Relaxed crystal structures

Na2Zn2Si2O7 (Ama2), relaxed in r2SCAN+rVV10:
{"group": "Ama2", "cell": {"a": 13.585, "b": 9.125, "c": 5.071}, "sites": [["Na", "4a", 0, 0, 0], ["Na", "4b", 0.25, 0.0368, 0.0134], ["Zn", "8c", 0.0807, 0.2133, 0.5434], ["Si", "8c", 0.1405, 0.3768, 0.0384], ["O", "4b", 0.25, 0.3082, 0.1168], ["O", "8c", 0.062, 0.2604, 0.1685], ["O", "8c", 0.1281, 0.3875, 0.7233], ["O", "8c", 0.1287, 0.0348, 0.6788]]}
